Relaxed surfaces of SiGe7 (P-43m)

Miller indices refer to the conventional cell with roughly a = 5.6 Å. A slab's termination, or an adsorbate's site, needn't be the most stable one. Unless it was free, the lattice is the bulk crystal's, which may come from another functional.

A (100) slab (42 Ge and 6 Si atoms), relaxed in r2SCAN+rVV10 with the first 16 atoms held:
48
Lattice="7.9513 0 0 0 7.9513 0 0 0 29.3463" pbc="T T F"
Ge 1.988 1.988 12.572
Ge 5.964 1.988 12.572
Ge 1.988 5.964 12.572
Ge 5.964 5.964 12.572
Ge 0 1.966 13.994
Ge 3.976 2.01 13.994
Ge 3.976 5.942 13.994
Ge 0 5.985 13.994
Si 0 0 15.384
Ge 3.976 0 15.384
Ge 0 3.976 15.384
Si 3.976 3.976 15.384
Ge 1.966 0 16.774
Ge 5.985 0 16.774
Ge 2.01 3.976 16.774
Ge 5.942 3.976 16.774
Ge 1.961 1.381 6.697
Ge 6.016 6.563 6.7
Ge 5.925 1.008 7.522
Ge 2.052 6.934 7.518
Ge 0.099 1.881 8.336
Ge 3.825 1.961 8.29
Ge 4.149 5.982 8.287
Ge 7.876 6.07 8.345
Ge 0.005 3.973 9.65
Si 3.982 3.972 9.658
Ge 3.966 7.949 9.835
Si 7.945 0.001 9.864
Ge 2.013 3.984 11.089
Ge 5.948 3.969 11.09
Ge 1.957 0.009 11.212
Ge 5.981 7.941 11.211
Ge 2.073 1.973 18.129
Ge 6.05 2.004 18.13
Ge 1.96 5.955 18.261
Ge 5.937 5.97 18.26
Ge 0.098 2.019 19.535
Ge 4.072 1.955 19.532
Ge 3.939 5.912 19.73
Ge 7.914 6.016 19.732
Si 0.009 0.133 21.014
Si 3.983 3.842 21.011
Ge 3.737 0.009 21.121
Ge 7.712 3.967 21.121
Ge 5.849 0.964 21.819
Ge 1.873 3.014 21.822
Ge 1.818 0.616 22.644
Ge 5.791 3.361 22.643

A (100) slab (42 Ge and 6 Si atoms), relaxed in r2SCAN+rVV10:
48
Lattice="5.6224 0 0 0 11.2449 0 0 0 30.7673" pbc="T T F"
Ge 2.653 10.643 6.907
Ge 1.104 8.731 7.631
Ge 3.842 4.779 8.01
Ge 4.489 9.727 8.416
Ge 1.837 6.553 8.495
Ge 1.85 0.966 8.616
Ge 2.857 3.01 9.581
Si 5.513 5.623 9.68
Si 5.618 0.071 9.814
Ge 2.913 8.462 9.837
Ge 4.194 1.515 11.106
Ge 1.283 4.204 11.073
Ge 4.289 6.993 11.225
Ge 1.44 9.911 11.19
Ge 2.764 5.585 12.517
Ge 2.837 0.088 12.578
Ge 5.601 2.843 12.595
Ge 0.027 8.472 12.601
Ge 1.379 1.431 14.007
Ge 4.195 4.254 13.995
Ge 1.418 7.021 13.98
Ge 4.264 9.924 13.993
Si 0.021 0.041 15.411
Ge 2.788 2.848 15.414
Si 5.602 5.663 15.356
Ge 2.834 8.47 15.354
Ge 4.204 1.399 16.787
Ge 1.358 4.301 16.775
Ge 4.243 7.054 16.76
Ge 1.428 9.877 16.773
Ge 5.596 2.849 18.166
Ge 2.786 5.71 18.19
Ge 0.021 8.466 18.172
Ge 2.859 11.208 18.251
Ge 1.333 1.37 19.542
Ge 4.183 4.288 19.577
Ge 1.428 7.137 19.662
Ge 4.339 9.827 19.694
Ge 2.71 2.84 20.931
Si 0.005 5.693 20.953
Si 0.109 0.001 21.087
Ge 2.766 8.633 21.187
Ge 3.773 6.589 22.151
Ge 3.786 0.93 22.272
Ge 1.133 4.105 22.352
Ge 1.781 10.401 22.757
Ge 4.519 3.109 23.137
Ge 2.969 5.02 23.86

A (111) slab (28 Ge and 4 Si atoms), relaxed in r2SCAN+rVV10 with the first 16 atoms held:
32
Lattice="7.9513 0 0 3.9757 6.8861 0 0 0 24.4767" pbc="T T F"
Ge 2.01 1.16 10.232
Ge 5.942 1.16 10.232
Ge 3.976 4.565 10.232
Ge 7.951 4.591 10.196
Si 3.976 2.295 11.034
Ge 7.951 2.295 11.034
Ge 5.964 5.738 11.034
Ge 9.939 5.738 11.034
Ge 3.976 2.295 13.442
Ge 7.951 2.27 13.478
Ge 5.942 5.751 13.478
Ge 9.961 5.751 13.478
Si 0 0 14.281
Ge 3.976 0 14.281
Ge 1.988 3.443 14.281
Ge 5.964 3.443 14.281
Ge 6.04 3.487 6.829
Ge 9.863 3.487 6.829
Ge 7.951 6.798 6.829
Ge 0 0 7.539
Ge 2.091 1.207 7.717
Ge 5.861 1.207 7.717
Ge 3.976 4.472 7.717
Si 7.951 4.591 7.776
Ge 0 0 16.701
Ge 3.976 0.073 16.789
Ge 2.051 3.407 16.789
Ge 5.901 3.407 16.789
Si 7.951 4.591 16.949
Ge 1.938 1.119 17.673
Ge 6.014 1.119 17.673
Ge 3.976 4.649 17.673

A (311) slab (49 Ge and 7 Si atoms), relaxed in r2SCAN+rVV10 with the first 20 atoms held:
56
Lattice="7.9513 0 0 3.9757 13.1858 0 0 0 25.748" pbc="T T F"
Ge 3.976 4.795 11.598
Si 7.951 4.795 11.598
Ge 5.964 11.388 11.598
Ge 9.939 11.388 11.598
Ge 2.01 0.606 12.036
Ge 5.942 0.606 12.036
Ge 3.976 7.205 11.998
Ge 7.951 7.166 12.017
Si 3.976 1.199 13.293
Ge 7.951 1.199 13.293
Ge 5.964 7.792 13.293
Ge 9.939 7.792 13.293
Ge 3.976 3.57 13.712
Ge 7.951 3.609 13.694
Ge 5.942 10.196 13.731
Ge 9.961 10.196 13.731
Ge 1.988 4.195 14.988
Ge 5.964 4.195 14.988
Si 3.976 10.788 14.988
Ge 7.951 10.788 14.988
Ge 9.923 10.432 6.955
Ge 6.101 10.531 7.797
Ge 5.366 5.583 8.004
Ge 4.034 1.101 8.092
Ge 3.9 11.671 8.069
Si 8.161 11.741 8.182
Ge 9.995 8.219 8.497
Ge 5.916 8.06 8.627
Ge 2.961 5.918 8.662
Ge 7.983 0.783 9.015
Ge 2.2 1.686 9.755
Ge 5.839 1.75 9.769
Ge 7.986 8.327 9.91
Si 3.971 8.465 9.971
Ge 1.968 4.193 10.25
Ge 5.972 4.287 10.205
Ge 7.936 10.719 10.356
Ge 3.966 10.807 10.401
Ge 4.026 0 15.338
Ge 11.902 13.137 15.362
Ge 5.978 6.69 15.47
Ge 9.901 6.667 15.545
Ge 2.008 0.378 16.665
Ge 5.969 0.198 16.803
Si 7.899 7.321 16.811
Ge 3.963 7.439 16.81
Ge 5.895 2.679 17.164
Ge 2.093 2.918 17.199
Ge 8.138 9.802 17.25
Ge 3.869 9.94 17.232
Ge 6.043 11.072 17.596
Ge 7.888 3.853 17.869
Ge 4.906 5.658 18.186
Ge 9.944 11.209 18.431
Si 4.064 3.492 18.515
Ge 7.33 6.009 18.815

A (211) slab (35 Ge and 5 Si atoms), relaxed in r2SCAN+rVV10 with the first 12 atoms held:
40
Lattice="7.9513 0 0 0 9.7384 0 0 0 25.3641" pbc="T T F"
Ge 1.988 0 11.528
Ge 5.964 0 11.528
Ge 2.01 2.444 11.541
Ge 5.942 2.444 11.541
Ge 0 3.246 12.676
Si 3.976 3.246 12.676
Ge 0 5.69 12.651
Ge 3.976 5.654 12.676
Ge 1.988 6.492 13.823
Ge 5.964 6.492 13.823
Ge 1.966 8.936 13.836
Ge 5.985 8.936 13.836
Ge 0 2.344 7.524
Ge 1.96 8.047 7.577
Ge 5.991 8.047 7.577
Ge 0 9.523 8.042
Si 3.976 9.359 8.102
Ge 3.976 2.044 8.502
Ge 1.845 3.177 9.066
Ge 6.106 3.177 9.066
Ge 1.962 5.818 9.148
Ge 5.989 5.818 9.148
Si 0 6.446 10.404
Ge 3.976 6.426 10.4
Ge 0 8.84 10.411
Ge 3.976 8.871 10.455
Si 0 0.054 14.933
Ge 3.976 0.06 14.884
Ge 3.976 2.504 14.918
Ge 0 2.451 14.952
Ge 1.996 3.111 16.222
Ge 5.955 3.111 16.222
Ge 1.874 5.747 16.299
Ge 6.077 5.747 16.299
Si 3.976 6.831 16.784
Ge 0 9.143 17.238
Ge 3.976 9.224 17.286
Ge 1.948 0.878 17.792
Ge 6.003 0.878 17.792
Ge 0 6.601 17.812

A (310) slab (84 Ge and 12 Si atoms), relaxed in r2SCAN+rVV10:
96
Lattice="11.2449 0 0 0 17.7797 0 0 0 24.5874" pbc="T T F"
Ge 4.703 13.596 6.866
Ge 4.755 4.772 6.96
Ge 2.354 9.148 7.067
Ge 6.552 2.935 7.545
Ge 6.59 11.817 7.48
Ge 1.129 2.817 7.563
Ge 0.504 16.358 7.577
Ge 2.057 0.569 7.784
Ge 5.215 15.576 8.147
Ge 1.795 11.206 8.206
Si 5.311 6.642 8.253
Si 0.583 8.022 8.344
Ge 9.679 9.065 8.364
Ge 2.875 4.345 8.58
Ge 4.236 8.759 8.705
Ge 2.952 13.331 8.666
Ge 4.236 17.754 8.746
Ge 7.999 4.141 9.037
Ge 8 13.031 8.999
Ge 10.283 17.635 9.015
Si 5.637 1.826 9.539
Ge 5.677 10.642 9.528
Si 0.065 1.901 9.579
Ge 1.507 6.175 9.558
Ge 7.18 6.324 9.648
Ge 11.15 10.672 9.609
Ge 1.432 15.092 9.571
Ge 7.096 15.175 9.617
Ge 8.622 8.118 10.426
Ge 4.187 3.505 10.472
Ge 9.875 3.591 10.496
Ge 4.258 12.383 10.538
Ge 9.828 12.507 10.526
Ge 8.473 16.98 10.488
Ge 2.866 7.976 10.596
Ge 2.844 16.82 10.611
Ge 6.996 0.966 11.342
Ge 1.393 0.891 11.379
Ge 5.648 5.284 11.361
Ge 0.063 5.376 11.386
Ge 7.034 9.737 11.388
Ge 1.389 9.776 11.418
Si 5.666 14.186 11.362
Si 0.033 14.253 11.366
Ge 9.92 16.037 12.233
Ge 2.832 2.65 12.303
Ge 8.454 2.684 12.284
Ge 9.938 7.197 12.254
Ge 2.782 11.561 12.301
Ge 8.405 11.552 12.287
Ge 4.315 15.916 12.333
Ge 4.298 7.077 12.354
Ge 0.026 0.049 13.226
Ge 1.374 4.368 13.245
Ge 7.016 4.443 13.208
Si 0.043 8.928 13.225
Si 5.655 8.86 13.221
Ge 7.011 13.337 13.17
Ge 1.411 13.377 13.199
Ge 5.685 17.738 13.202
Ge 8.467 6.294 13.976
Ge 9.881 10.73 14.049
Ge 8.488 15.138 13.992
Ge 4.253 1.743 14.091
Ge 9.809 1.829 14.116
Ge 2.851 6.133 14.099
Ge 4.206 10.607 14.061
Ge 2.999 14.995 14.162
Ge 1.557 16.79 14.939
Si 5.687 3.433 15.008
Si 0.015 3.508 15.049
Ge 1.474 7.939 14.971
Ge 7.054 8.021 15.017
Ge 5.528 12.441 14.978
Ge 7.13 16.939 15.03
Ge 0.055 12.472 15.059
Ge 2.376 1.193 15.55
Ge 4.661 5.479 15.573
Ge 2.378 10.082 15.589
Ge 9.859 5.36 15.841
Ge 8.574 9.783 15.921
Ge 9.859 14.355 15.882
Ge 8.497 0.988 16.008
Ge 4.056 14.048 16.224
Si 6.206 15.092 16.244
Si 10.933 16.471 16.335
Ge 10.837 7.538 16.441
Ge 7.417 11.908 16.381
Ge 7.679 4.765 16.803
Ge 0.93 2.399 17.042
Ge 6.752 2.516 17.024
Ge 6.127 6.756 17.011
Ge 0.968 11.296 17.107
Ge 7.976 13.965 17.52
Ge 10.377 0.562 17.627
Ge 10.326 9.518 17.722
